Relaxed surfaces of Cs4Ca3I10 (I4/mmm)

Miller indices refer to the conventional cell with roughly a = 6.2 Å, c = 44.0 Å. A slab's termination, or an adsorbate's site, needn't be the most stable one. Unless it was free, the lattice is the bulk crystal's, which may come from another functional.

A (001) slab (3 Ca, 4 Cs and 10 I atoms), relaxed in r2SCAN+rVV10:
17
Lattice="6.0923 0 0 0 6.0923 0 0 0 34.8326" pbc="T T F"
I 0 0 8.19
Cs 3.046 3.046 8.861
Ca 0 0 11.219
I 3.046 0 11.453
I 0 3.046 11.453
I 0 0 14.355
Cs 3.046 3.046 14.481
Ca 0 0 17.416
I 3.046 0 17.416
I 0 3.046 17.416
Cs 3.046 3.046 20.352
I 0 0 20.478
I 3.046 0 23.38
I 0 3.046 23.38
Ca 0 0 23.614
Cs 3.046 3.046 25.972
I 0 0 26.643

A (101) slab (12 Ca, 16 Cs and 40 I atoms), relaxed in r2SCAN+rVV10 with the first 24 atoms held:
68
Lattice="12.1846 0 0 -3.0462 21.813 0 0 0 28.4452" pbc="T T F"
I 0 2.178 12.046
I 6.092 2.178 12.046
I 3.046 5.066 12.454
I 9.138 5.066 12.454
Ca 0 5.267 12.482
Ca 6.092 5.267 12.482
I 0 8.285 12.908
I 6.092 8.285 12.908
Cs 0 12.02 13.434
Cs 6.092 12.02 13.434
I 3.046 14.62 13.801
I 9.138 14.62 13.801
Cs 0 17.609 14.223
Cs 6.092 17.609 14.223
I 3.046 20.537 14.635
I 9.138 20.537 14.635
Cs 3.046 1.651 15.048
Cs 9.138 1.651 15.048
I 0 4.64 15.47
I 6.092 4.64 15.47
Cs 3.046 7.241 15.837
Cs 9.138 7.241 15.837
I 3.046 10.976 16.363
I 9.138 10.976 16.363
I -2.747 21.637 8.504
I 2.746 21.637 8.503
Cs 0 18.864 8.713
I -0.005 5.577 9.387
I 6.098 5.578 9.388
Cs 9.137 2.408 9.504
Cs 3.046 2.497 9.516
I 0 14.944 10.05
Cs 3.045 8.055 10.202
Cs 9.14 8.055 10.201
I 6.092 15.017 10.541
I 3.02 11.748 10.742
I 9.164 11.749 10.742
Ca 3.034 14.761 10.812
Ca 9.151 14.761 10.812
I 2.883 17.867 11.122
I 9.301 17.867 11.122
Ca 3.052 20.955 11.439
Ca 9.132 20.955 11.44
I 6.092 20.925 11.731
I 0 21.001 11.923
I 6.093 14.212 16.547
I 0.001 14.305 16.685
Ca 3.032 14.021 16.929
Ca 9.154 14.026 16.93
I 3.158 17.154 17.288
I 9.027 17.162 17.289
Ca 3.056 20.203 17.604
Ca 9.127 20.222 17.607
I -0.001 20.119 17.78
I -0.114 1.397 18.118
I 6.206 1.374 18.125
I 6.092 20.018 18.295
Ca -0.002 4.517 18.474
Ca 6.093 4.465 18.474
I 6.033 7.478 18.505
I 0.051 7.552 18.491
I 3.041 4.238 18.71
I 9.141 4.442 18.816
Cs 6.093 11.124 18.901
Cs 0.003 11.281 19.044
Cs 6.095 16.295 19.714
I 3.267 13.546 19.925
I 8.921 13.545 19.924

A (110) slab (9 Ca, 12 Cs and 30 I atoms), relaxed in r2SCAN+rVV10 with the first 23 atoms held:
51
Lattice="8.6158 0 0 -4.3079 21.5993 0 0 0 29.3037" pbc="T T F"
I 2.154 0 12.498
I 6.462 0 12.498
I 2.154 5.975 12.498
I 6.462 5.975 12.498
I -2.154 15.624 12.498
I 2.154 15.624 12.498
Ca 4.308 0 14.652
Cs 0 2.956 14.652
I 4.308 3.059 14.652
Ca 4.308 6.178 14.652
Cs 0 8.601 14.652
I 4.308 9.226 14.652
I 0 12.373 14.652
Cs 4.308 12.998 14.652
Ca 0 15.421 14.652
I 0 18.541 14.652
Cs 4.308 18.643 14.652
I 2.154 0 16.806
I 6.462 0 16.806
I 2.154 5.975 16.806
I 6.462 5.975 16.806
I -2.154 15.624 16.806
I 2.154 15.624 16.806
I 6.078 0 8.434
I 6.089 6 8.404
I 1.781 15.599 8.404
I 0.478 3.031 10.047
I 4.786 18.568 10.047
Ca 8.454 0 10.22
Ca -0.172 6.088 10.232
Ca 4.136 15.511 10.232
Cs 4.574 2.985 10.536
I 0.262 9.098 10.496
I 4.57 12.501 10.496
Cs 0.266 18.614 10.536
Cs 4.398 8.707 10.599
Cs 0.09 12.892 10.599
Cs 4.398 8.707 18.705
Cs 0.09 12.892 18.705
Cs 4.574 2.985 18.767
I 0.262 9.098 18.808
I 4.57 12.501 18.808
Cs 0.266 18.614 18.767
Ca 8.454 0 19.084
Ca -0.172 6.088 19.071
Ca 4.136 15.511 19.071
I 0.478 3.031 19.257
I 4.786 18.568 19.257
I 6.078 0 20.87
I 6.089 6 20.9
I 1.781 15.599 20.9
